Relaxed structures: Pm-3m Rb3AuO(110) on I41/amd HfSiO4(101)

2 cells of Rb3AuO(110) on 3 of HfSiO4(101), with [001] along [1-1-1]; the film is strained by +4.0% and −0.6% in the plane and −1.3% along its normal. The learned potential PET-MAD placed the film on the substrate, for up to three pairs of terminations. DFT then relaxed up to 6 Å on each side of the interface, with the rest of the substrate held and the rest of the film rigid, and the same atoms of each slab alone.

The interface (12 Au, 30 Hf, 132 O, 36 Rb and 30 Si atoms), relaxed in r2SCAN+rVV10:
240
Lattice="5.5123 0 0 -0.6751 15.8135 0 0 0 57.6" pbc="T T F"
O -0.031 1.599 6.8
O 3.131 4.772 6.799
O 1.581 6.87 6.8
O 4.744 10.043 6.799
O 3.194 12.141 6.8
O 0.844 15.314 6.799
Hf 4.502 3.33 6.97
Hf 0.602 8.601 6.97
Hf 2.214 13.872 6.97
O 2.877 2.126 7.259
O 4.489 7.397 7.259
O 0.589 12.668 7.259
Si 0.278 0.205 7.54
Si 1.891 5.476 7.54
Si 3.503 10.747 7.54
O 0.549 4.485 7.617
O 2.162 9.757 7.617
O 3.774 15.028 7.617
Si 2.955 2.187 8.837
Si 4.567 7.458 8.837
Si 0.667 12.729 8.837
O 4.289 3.175 8.983
O 0.389 8.446 8.983
O 2.001 13.717 8.983
O 0.404 0.3 9.219
O 2.016 5.571 9.219
O 3.629 10.842 9.219
O 3.137 0.805 9.647
O 1.688 2.768 9.647
O 4.75 6.077 9.647
O 3.301 8.039 9.647
O 0.85 11.348 9.647
O 4.913 13.31 9.647
Hf 0.305 4.306 9.935
Hf 1.918 9.577 9.935
Hf 3.53 14.848 9.935
Hf 1.39 1.03 11.008
Hf 3.002 6.301 11.008
Hf 4.614 11.572 11.008
O -0.039 2.537 11.357
O 4.026 4.492 11.358
O 1.573 7.808 11.357
O 0.126 9.763 11.358
O 3.186 13.079 11.357
O 1.739 15.034 11.358
O 1.267 5.015 11.621
O 2.879 10.287 11.621
O 4.491 15.558 11.621
O 2.858 2.115 12.111
Si 4.162 3.079 12.131
O 4.47 7.386 12.111
Si 0.262 8.351 12.131
O 0.57 12.657 12.111
Si 1.875 13.622 12.131
Si 1.406 5.118 13.234
Si 3.018 10.39 13.234
Si 4.631 15.661 13.234
O 1.097 0.812 13.253
O 2.71 6.083 13.253
O 4.322 11.354 13.253
O 4.301 3.182 13.744
O 0.401 8.454 13.744
O 2.014 13.725 13.744
O 4.002 0.392 14.03
O 1.545 3.712 14.03
O 0.102 5.663 14.03
O 3.158 8.983 14.03
O 1.714 10.934 14.03
O 4.77 14.255 14.03
Hf 2.55 1.886 14.337
Hf 4.162 7.158 14.337
Hf 0.262 12.429 14.337
Hf 5.306 3.925 15.439
Hf 1.406 9.197 15.439
Hf 3.018 14.468 15.439
O 2.241 0.149 15.746
O 0.798 2.1 15.746
O 3.854 5.42 15.746
O 2.41 7.371 15.746
O -0.046 10.691 15.746
O 4.023 12.642 15.746
O 3.554 2.63 16.032
O 5.167 7.901 16.032
O 1.267 13.172 16.032
Si 0.937 0.693 16.542
O 1.246 5 16.523
Si 2.55 5.965 16.542
O 2.858 10.271 16.523
Si 4.162 11.236 16.542
O 4.47 15.542 16.523
Si 3.693 2.733 17.645
Si -0.207 8.004 17.645
Si 1.406 13.275 17.645
O 4.997 3.697 17.665
O 1.097 8.969 17.665
O 2.71 14.24 17.665
O 1.076 0.797 18.155
O 2.689 6.068 18.155
O 4.301 11.339 18.155
O 3.833 1.326 18.442
O 2.389 3.277 18.442
O -0.067 6.598 18.442
O 4.002 8.548 18.442
O 1.545 11.869 18.442
O 0.102 13.819 18.442
Hf 0.937 4.772 18.748
Hf 2.55 10.043 18.748
Hf 4.162 15.314 18.748
Hf 2.081 1.54 19.851
Hf 3.693 6.811 19.851
Hf -0.207 12.082 19.851
O 0.629 3.034 20.157
O 4.698 4.985 20.157
O 2.241 8.305 20.157
O 0.798 10.256 20.157
O 3.854 13.577 20.157
O 2.41 15.527 20.157
O 0.329 0.244 20.444
O 1.942 5.515 20.444
O 3.554 10.786 20.444
O 3.533 2.614 20.934
O 5.146 7.885 20.934
O 1.246 13.156 20.934
Si 4.837 3.579 20.954
Si 0.937 8.85 20.954
Si 2.55 14.121 20.954
Si 0.469 0.347 22.056
O 1.773 1.312 22.076
Si 2.081 5.618 22.056
O 3.385 6.583 22.076
Si 3.693 10.889 22.056
O 4.997 11.854 22.076
O 4.959 3.675 22.569
O 1.074 8.948 22.573
O 2.678 14.222 22.578
O 4.664 0.901 22.826
O 2.205 4.2 22.831
O 0.765 6.152 22.83
O 3.832 9.47 22.822
O 2.374 11.425 22.832
O -0.084 14.738 22.821
Hf 3.218 2.372 23.181
Hf 4.86 7.675 23.163
Hf 0.942 12.945 23.192
Hf 0.425 4.391 24.206
Hf 2.091 9.711 24.253
Hf 3.671 14.948 24.288
O 3.122 7.893 24.548
O 2.933 0.683 24.582
O 1.445 2.617 24.56
O 4.563 5.932 24.552
O 0.665 11.191 24.601
O 4.719 13.149 24.591
O 4.158 3.243 24.935
O 0.411 8.331 24.933
O 1.933 13.684 24.951
O 0.318 0.223 25.182
O 1.939 5.507 25.221
O 3.58 10.764 25.21
Si 3.273 6.496 25.326
Si 1.599 1.202 25.358
Si 4.868 11.744 25.39
Si 4.298 3.257 26.58
O 0.135 4.221 26.624
Si 0.53 8.447 26.563
O 1.838 9.426 26.632
Si 2.017 13.752 26.608
O 3.374 14.716 26.657
O 1.671 1.343 26.946
O 3.345 6.533 26.917
O 4.967 11.804 26.995
O 4.511 1.832 27.219
Hf 1.693 5.309 27.24
O 4.785 9.116 27.279
O 2.306 12.327 27.336
Hf 0.061 0.129 27.448
O 0.772 7.088 27.439
Hf 3.359 10.556 27.432
O 0.782 14.424 27.383
O 3.113 3.929 27.485
Rb 4.181 7.419 29.14
Rb 4.097 13.363 29.108
Rb 2.744 1.571 29.262
Rb 0.73 10.895 29.279
O 5.349 0.191 29.368
O 3.419 10.381 29.4
Au 1.508 5.509 30.323
Au 1.268 14.008 30.864
Rb 4.827 0.229 31.976
Rb 4.266 4.341 32.173
Rb 3.939 8.51 32.298
Rb 3.818 12.274 32.253
Au 1.626 2.379 34.035
Rb 1.457 6.332 34.035
O 4.213 6.332 34.035
Au 1.288 10.286 34.035
Rb 1.119 14.239 34.035
O 3.876 14.239 34.035
Rb 4.466 0.402 35.941
Rb 4.298 4.356 35.941
Rb 4.129 8.309 35.941
Rb 3.96 12.262 35.941
Rb 1.626 2.379 37.846
O 4.382 2.379 37.846
Au 1.457 6.332 37.846
Rb 1.288 10.286 37.846
O 4.044 10.286 37.846
Au 1.119 14.239 37.846
Rb 4.466 0.402 39.752
Rb 4.298 4.356 39.752
Rb 4.129 8.309 39.752
Rb 3.96 12.262 39.752
Au 1.626 2.379 41.657
Rb 1.457 6.332 41.657
O 4.213 6.332 41.657
Au 1.288 10.286 41.657
Rb 1.119 14.239 41.657
O 3.876 14.239 41.657
Rb 4.466 0.402 43.563
Rb 4.298 4.356 43.563
Rb 4.129 8.309 43.563
Rb 3.96 12.262 43.563
Rb 1.626 2.379 45.468
O 4.382 2.379 45.468
Au 1.457 6.332 45.468
Rb 1.288 10.286 45.468
O 4.044 10.286 45.468
Au 1.119 14.239 45.468
Rb 4.285 4.606 47.105
Rb 3.947 12.512 47.105
Rb 4.437 0.648 47.631
Rb 4.099 8.555 47.631
Au 1.559 2.697 49.038
Au 1.222 10.604 49.038
O 4.193 6.235 49.268
Rb 1.434 6.772 49.293
O 3.856 14.141 49.268
Rb 1.097 14.679 49.293
Rb 4.219 4.194 50.745
Rb 3.881 12.101 50.745

The strained slab of Pm-3m Rb3AuO(110) alone (12 Au, 12 O and 36 Rb atoms), relaxed in r2SCAN+rVV10:
60
Lattice="5.5123 0 0 -0.6751 15.8135 0 0 0 35.84" pbc="T T F"
Rb 4.443 0.309 6.932
Rb 4.07 8.224 6.936
Rb 1.638 2.894 8.336
O 4.399 2.36 8.394
O 4.038 10.265 8.404
Rb 1.275 10.781 8.364
Au 1.402 6.761 8.643
Au 1.077 14.653 8.623
Rb 4.286 4.7 10.033
Rb 3.928 12.616 10.012
Rb 4.457 0.757 10.576
Rb 4.123 8.662 10.577
Au 1.643 2.462 12.198
Rb 1.474 6.416 12.198
O 4.23 6.416 12.198
Au 1.305 10.369 12.198
Rb 1.136 14.323 12.198
O 3.892 14.323 12.198
Rb 4.483 0.486 14.104
Rb 4.314 4.439 14.104
Rb 4.146 8.393 14.104
Rb 3.977 12.346 14.104
Rb 1.643 2.462 16.009
O 4.399 2.462 16.009
Au 1.474 6.416 16.009
Rb 1.305 10.369 16.009
O 4.061 10.369 16.009
Au 1.136 14.323 16.009
Rb 4.483 0.486 17.915
Rb 4.314 4.439 17.915
Rb 4.146 8.393 17.915
Rb 3.977 12.346 17.915
Au 1.643 2.462 19.82
Rb 1.474 6.416 19.82
O 4.23 6.416 19.82
Au 1.305 10.369 19.82
Rb 1.136 14.323 19.82
O 3.892 14.323 19.82
Rb 4.483 0.486 21.726
Rb 4.314 4.439 21.726
Rb 4.146 8.393 21.726
Rb 3.977 12.346 21.726
Rb 1.643 2.462 23.631
O 4.399 2.462 23.631
Au 1.474 6.416 23.631
Rb 1.305 10.369 23.631
O 4.061 10.369 23.631
Au 1.136 14.323 23.631
Rb 4.301 4.689 25.268
Rb 3.964 12.596 25.268
Rb 4.454 0.732 25.794
Rb 4.116 8.639 25.794
Au 1.576 2.781 27.201
Au 1.238 10.688 27.201
O 4.21 6.318 27.431
O 3.872 14.225 27.431
Rb 1.451 6.855 27.456
Rb 1.114 14.762 27.456
Rb 4.235 4.278 28.908
Rb 3.898 12.185 28.908
